Relaxed surfaces of CaAl2Sb2 (R-3m)

Miller indices refer to the conventional cell with roughly a = 4.4 Å, c = 24.9 Å. A slab's termination, or an adsorbate's site, needn't be the most stable one. Unless it was free, the lattice is the bulk crystal's, which may come from another functional.

A (10-17) slab (24 Al, 12 Ca and 24 Sb atoms), relaxed in r2SCAN+rVV10:
60
Lattice="8.5945 0 0 -2.1486 12.3692 0 0 0 30.9216" pbc="T T F"
Ca 6.435 11.949 7.83
Sb 0.036 9.967 8.049
Sb 4.265 9.942 8.058
Al 2.14 8.469 8.605
Al 6.457 8.498 8.623
Sb 0.002 4.688 9.511
Sb 4.296 4.739 9.513
Al 2.137 6.248 9.794
Al 6.459 6.258 9.762
Ca 2.183 2.637 10.351
Ca 6.414 2.647 10.364
Sb 4.304 0.333 10.553
Al 0.05 11.028 10.593
Al 4.25 11.015 10.596
Sb -0.003 0.295 10.735
Sb 2.138 7.576 12.227
Sb 6.457 7.579 12.21
Al -0.003 9.231 12.401
Al 4.301 9.21 12.395
Ca -0.002 5.222 12.715
Ca 4.301 5.26 12.714
Al 4.301 1.214 13.135
Al -0.002 1.299 13.279
Sb 2.171 2.897 13.439
Sb 6.425 2.9 13.452
Sb 4.293 10.136 14.949
Sb 0.004 10.153 14.954
Al 2.156 11.804 14.951
Al 6.438 11.777 14.978
Ca 2.142 7.835 15.468
Ca 6.453 7.841 15.453
Al 2.156 3.899 15.943
Al 6.438 3.872 15.97
Sb -0.004 5.523 15.967
Sb 4.301 5.54 15.973
Sb -0.022 0.41 17.482
Sb 4.318 0.407 17.469
Al 2.151 2.008 17.643
Al 6.442 2.093 17.787
Ca 4.294 10.415 18.207
Ca 0.002 10.454 18.207
Al 0.003 6.445 18.521
Al 4.293 6.466 18.527
Sb 2.137 8.097 18.711
Sb 6.456 8.099 18.695
Sb 2.151 3.011 20.187
Al -0.05 4.648 20.328
Al 4.344 4.661 20.325
Sb 6.439 2.974 20.369
Ca -0.035 0.67 20.571
Ca 4.329 0.66 20.558
Al 6.457 9.428 21.128
Al 2.136 9.418 21.159
Sb 4.298 10.936 21.408
Sb -0.002 10.988 21.41
Al 2.137 7.178 22.299
Al 6.454 7.207 22.317
Sb -0.036 5.709 22.872
Sb 4.329 5.734 22.864
Ca 2.16 3.727 23.092
